Relaxed point defects in Sr2Al2O5 (Ima2)

Each is one defect in a periodic cell, named by the atoms that it adds and removes. Nearby atoms may have rearranged, and its site needn't be the most stable one. Unless it was free, the lattice is the bulk crystal's, which may come from another functional.

Ni in place of one Al atom (Al19NiO50Sr20, charge -1, atomic moments summing to 1.9 μB), loosely relaxed in r2SCAN:
90
Lattice="-7.4335 2.7735 8.1345 7.4335 2.7735 8.1345 -7.4335 8.3206 -2.7115" pbc="T T T"
O -2.117 3.053 -0.082
O -5.332 8.597 -0.091
Sr -5.773 5.504 -0.02
Al -7.535 8.293 -0.018
O -7.334 6.94 1.341
O -0.206 1.371 1.366
O -7.588 9.692 1.35
O -3.715 7.375 1.784
O -5.324 5.3 2.625
O -2.107 5.3 2.625
Sr -1.695 2.851 2.726
Al -7.359 5.541 2.697
Al -0.072 5.541 2.697
Sr -9.107 8.223 2.722
Sr -5.784 8.408 2.683
Sr -1.648 8.408 2.682
Al -3.716 5.973 2.84
O -7.315 6.925 4.047
O -0.117 6.924 4.046
O -7.553 9.724 4.049
O 0.068 4.177 4.06
O -3.715 6.508 4.497
O -11.149 10.172 4.522
O 2.11 2.504 5.315
O -9.543 8.068 5.322
O -5.333 8.586 5.303
O -2.096 8.584 5.303
Al -0.03 2.785 5.403
O -5.325 3.079 5.375
O -2.105 3.078 5.374
Sr 1.65 5.623 5.4
Al -7.428 8.334 5.399
Al -0.006 8.334 5.399
Sr -5.755 11.004 5.404
Sr -1.676 11.006 5.404
Al 3.718 3.183 5.531
Sr -5.764 5.526 5.497
Sr -1.667 5.526 5.498
Al -3.715 7.924 5.537
Al -11.149 8.745 5.547
Al -3.715 2.396 5.572
O -7.587 4.137 6.756
O 0.155 4.137 6.756
O -7.379 6.976 6.75
O -0.053 6.977 6.751
O -7.513 9.696 6.762
O 0.081 9.696 6.762
O 3.717 3.724 7.203
O -3.716 7.336 7.166
O -11.149 9.301 7.207
O -9.533 11.37 8.043
O -5.593 5.347 8.108
O -1.84 5.347 8.109
Al -7.485 5.55 8.128
Al 0.052 5.55 8.128
O 2.117 5.826 8.052
Sr -9.092 8.277 8.114
O -5.317 10.762 8.094
O -2.116 10.762 8.094
Al -7.329 11.067 8.117
Sr -5.804 2.883 8.161
Sr -1.628 2.883 8.161
Al 3.717 5.131 8.25
Sr -5.728 8.26 8.172
Sr -1.704 8.261 8.172
Ni -3.716 5.754 8.268
Al -11.149 10.714 8.256
Al -3.716 11.46 8.273
O 0.207 4.145 9.501
O -7.41 6.935 9.497
O -0.021 6.935 9.497
O -7.531 9.714 9.476
O -7.277 12.465 9.486
O 3.717 4.52 9.898
O -3.716 12.105 9.91
O -3.716 6.415 10.069
Sr -5.814 5.474 10.811
Sr -1.616 5.475 10.812
O -5.321 8.572 10.774
O -2.109 8.571 10.774
Sr 1.696 5.624 10.862
Sr -5.757 10.997 10.857
Al -3.715 7.881 11.007
O -0.066 6.95 12.195
O -7.313 12.498 12.184
O -3.716 7.418 12.701
O -2.108 5.277 13.449
Al 0.034 5.559 13.538
Sr -1.648 8.396 13.534
O -5.321 10.841 13.457

Ni in place of one Al atom (Al19NiO50Sr20, charge +1, atomic moments summing to 1.9 μB), loosely relaxed in r2SCAN:
90
Lattice="-7.4335 2.7735 8.1345 7.4335 2.7735 8.1345 -7.4335 8.3206 -2.7115" pbc="T T T"
O -2.117 3.058 -0.082
O -5.344 8.602 -0.078
Sr -5.738 5.528 0.012
Al -7.474 8.313 -0.013
O -0.156 1.408 1.345
O -7.333 6.942 1.341
O -7.574 9.691 1.355
O -3.716 7.359 1.777
O -5.336 5.294 2.634
O -2.094 5.293 2.633
Al -7.394 5.541 2.686
Al -0.037 5.54 2.685
Sr -9.118 8.225 2.697
Sr -5.784 8.391 2.71
Sr -1.648 8.39 2.71
Sr -1.71 2.843 2.757
Al -3.715 5.953 2.83
O -7.352 6.922 4.047
O -0.079 6.921 4.046
O 0.085 4.174 4.065
O -7.563 9.72 4.061
O -3.715 6.496 4.488
O -11.149 10.156 4.513
O -9.541 8.054 5.332
O 2.085 2.507 5.363
Al -0.034 2.775 5.421
O -5.333 3.077 5.384
O -2.097 3.077 5.383
Sr -5.792 5.521 5.432
Sr -1.639 5.52 5.432
Sr 1.678 5.597 5.393
Al -7.512 8.319 5.403
Al 0.079 8.319 5.403
O -5.325 8.569 5.359
O -2.104 8.567 5.36
Sr -5.758 10.992 5.418
Sr -1.674 10.992 5.418
Al 3.718 3.153 5.543
Al -3.715 7.902 5.512
Al -11.149 8.739 5.544
Al -3.715 2.399 5.569
O -7.54 4.173 6.795
O 0.109 4.174 6.795
O -7.388 6.952 6.767
O -0.043 6.952 6.768
O -7.548 9.699 6.763
O 0.116 9.699 6.764
O 3.718 3.749 7.191
O -3.716 7.29 7.181
O -11.15 9.331 7.189
O -5.392 5.37 8.1
O -2.04 5.37 8.098
Al -7.621 5.577 8.129
Al 0.19 5.577 8.13
O 2.119 5.832 8.052
Sr -9.127 8.301 8.146
Sr -5.795 8.346 8.118
Sr -1.638 8.347 8.118
O -5.331 10.797 8.07
O -2.104 10.796 8.068
Al -7.39 11.086 8.121
O -9.522 11.376 8.057
Sr -5.788 2.855 8.16
Sr -1.643 2.855 8.16
Al 3.718 5.135 8.256
Ni -3.716 5.87 8.292
Al -11.15 10.727 8.26
Al -3.717 11.477 8.259
O 0.157 4.182 9.481
O -7.384 6.917 9.478
O -0.047 6.918 9.477
O -7.532 9.716 9.476
O -7.292 12.465 9.491
O 3.717 4.545 9.899
O -3.716 12.115 9.898
O -3.715 6.342 10.029
O -5.319 8.533 10.716
O -2.111 8.535 10.717
Sr -5.747 10.998 10.833
Sr -5.836 5.469 10.867
Sr -1.595 5.471 10.868
Sr 1.711 5.617 10.892
Al -3.715 7.876 10.959
O -0.083 6.948 12.2
O -7.302 12.493 12.195
O -3.716 7.323 12.613
O -2.083 5.278 13.498
Sr -1.676 8.37 13.528
O -5.324 10.828 13.467
Al 0.036 5.55 13.556

Ni in place of one Al atom (Al19NiO50Sr20, charge -3), loosely relaxed in r2SCAN:
90
Lattice="-7.4335 2.7735 8.1345 7.4335 2.7735 8.1345 -7.4335 8.3206 -2.7115" pbc="T T T"
O -2.119 3.055 -0.098
Sr -5.796 5.515 -0.034
Al -7.509 8.276 -0.014
O -5.396 8.54 -0.046
O -7.578 9.686 1.349
O -0.217 1.369 1.37
O -7.345 6.933 1.361
O -3.716 7.374 1.726
O -5.307 5.284 2.598
O -2.124 5.285 2.599
Sr -1.687 2.845 2.731
Al -7.351 5.554 2.722
Al -0.081 5.554 2.722
Sr -5.771 8.411 2.673
Sr -1.662 8.411 2.672
Al -3.716 5.985 2.793
Sr -9.123 8.276 2.75
O -7.548 9.734 4.046
O 0.073 4.176 4.051
O -7.263 6.936 4.064
O -0.169 6.937 4.064
O -3.716 6.616 4.402
O -11.148 9.989 4.395
O 2.125 2.517 5.29
O -5.362 3.047 5.34
O -2.068 3.047 5.338
O -5.343 8.632 5.276
O -2.089 8.632 5.275
Al -0.037 2.796 5.389
Sr 1.595 5.64 5.398
O -9.533 8.029 5.36
Al -7.353 8.347 5.412
Al -0.079 8.347 5.412
Sr -5.779 11.022 5.414
Sr -1.652 11.023 5.415
Al 3.718 3.212 5.544
Al -3.716 7.973 5.514
Al -11.149 8.685 5.535
Al -3.715 2.447 5.558
Sr -5.636 5.521 5.613
Sr -1.795 5.522 5.614
O -7.584 4.139 6.753
O 0.151 4.139 6.753
O -7.336 6.986 6.767
O -0.095 6.986 6.767
O -7.511 9.702 6.757
O 0.08 9.702 6.757
O -3.717 7.318 7.091
O 3.718 3.69 7.232
O -11.15 9.33 7.162
O 2.12 5.827 8.037
Sr -5.701 2.926 8.149
Sr -1.73 2.926 8.149
Ni -3.716 5.288 8.148
Al -7.465 5.544 8.138
Al 0.032 5.544 8.138
Sr -9.068 8.289 8.1
O -5.309 10.737 8.097
O -2.125 10.736 8.097
Al -7.355 11.05 8.12
O -9.47 11.314 8.088
Al 3.718 5.13 8.235
O -5.631 5.376 8.156
O -1.802 5.376 8.157
Al -11.15 10.747 8.202
Sr -5.623 8.16 8.257
Sr -1.81 8.158 8.257
Al -3.716 11.455 8.254
O 0.218 4.143 9.505
O -7.414 6.938 9.516
O -0.016 6.937 9.515
O -7.52 9.708 9.496
O -7.288 12.46 9.483
O 3.717 4.515 9.877
O -3.716 12.17 9.85
O -3.716 6.584 10.026
Sr -5.746 5.463 10.741
Sr -1.686 5.465 10.741
Sr 1.688 5.619 10.867
O -5.333 8.636 10.865
O -2.096 8.636 10.866
Sr -5.742 11.049 10.886
Al -3.715 7.941 11.072
O -0.07 6.949 12.186
O -7.318 12.508 12.181
O -3.716 7.489 12.778
O -2.123 5.29 13.424
Al 0.04 5.569 13.524
Sr -1.593 8.414 13.534
O -5.332 10.803 13.494

Ni in place of one Al atom (Al19NiO50Sr20, charge -2, atomic moments summing to 1.1 μB), loosely relaxed in r2SCAN:
90
Lattice="-7.4335 2.7735 8.1345 7.4335 2.7735 8.1345 -7.4335 8.3206 -2.7115" pbc="T T T"
O -2.115 3.049 -0.09
O -5.336 8.589 -0.107
Sr -5.797 5.506 -0.036
Al -7.533 8.282 -0.02
O -7.326 6.944 1.349
O -7.572 9.685 1.344
O -0.227 1.365 1.372
O -3.716 7.373 1.748
O -5.31 5.284 2.611
O -2.122 5.284 2.611
Sr -1.692 2.843 2.737
Al -7.338 5.55 2.71
Al -0.095 5.55 2.71
Sr -9.102 8.249 2.743
Sr -5.77 8.419 2.671
Sr -1.661 8.419 2.67
Al -3.716 5.977 2.808
O -7.53 9.731 4.049
O 0.061 4.179 4.054
O -7.263 6.935 4.055
O -0.169 6.935 4.055
O -3.716 6.578 4.429
O -11.149 10.108 4.488
O 2.121 2.521 5.294
O -9.54 8.054 5.333
O -5.333 8.613 5.309
O -2.098 8.613 5.308
Al -0.015 2.791 5.389
O -5.353 3.044 5.36
O -2.079 3.044 5.359
Sr 1.605 5.646 5.391
Al -7.357 8.342 5.408
Al -0.075 8.342 5.408
Sr -5.76 11.02 5.416
Sr -1.671 11.019 5.416
Al 3.717 3.218 5.533
Al -3.716 7.941 5.526
Al -11.15 8.717 5.544
Al -3.716 2.42 5.576
Sr -5.694 5.507 5.565
Sr -1.738 5.507 5.566
O -7.593 4.133 6.751
O 0.161 4.133 6.751
O -7.349 6.984 6.757
O -0.082 6.984 6.757
O -7.504 9.701 6.759
O 0.073 9.701 6.759
O -3.715 7.288 7.116
O 3.718 3.697 7.226
O -11.15 9.289 7.199
O 2.118 5.823 8.045
O -9.53 11.363 8.027
Sr -5.777 2.9 8.142
Sr -1.655 2.9 8.143
Al -7.477 5.544 8.135
Ni -3.716 5.546 8.062
Al 0.046 5.544 8.135
Sr -9.068 8.28 8.098
O -5.306 10.74 8.104
O -2.126 10.74 8.104
Al -7.33 11.055 8.115
Al 3.718 5.129 8.242
O -5.638 5.359 8.155
O -1.793 5.36 8.155
Sr -5.675 8.197 8.238
Sr -1.756 8.198 8.238
Al -11.15 10.713 8.226
Al -3.716 11.458 8.278
O 0.23 4.139 9.506
O -7.427 6.939 9.51
O -0.005 6.939 9.51
O -7.538 9.717 9.483
O -7.293 12.459 9.479
O 3.718 4.515 9.891
O -3.716 12.127 9.899
O -3.716 6.478 10.085
Sr -5.785 5.479 10.769
Sr -1.647 5.479 10.768
O -5.328 8.608 10.829
O -2.102 8.606 10.829
Sr 1.694 5.616 10.872
Sr -5.764 11.022 10.877
Al -3.716 7.9 11.054
O -0.06 6.952 12.189
O -7.335 12.505 12.184
O -3.716 7.5 12.774
O -2.12 5.295 13.428
Al 0.016 5.565 13.524
Sr -1.603 8.42 13.526
O -5.325 10.828 13.468
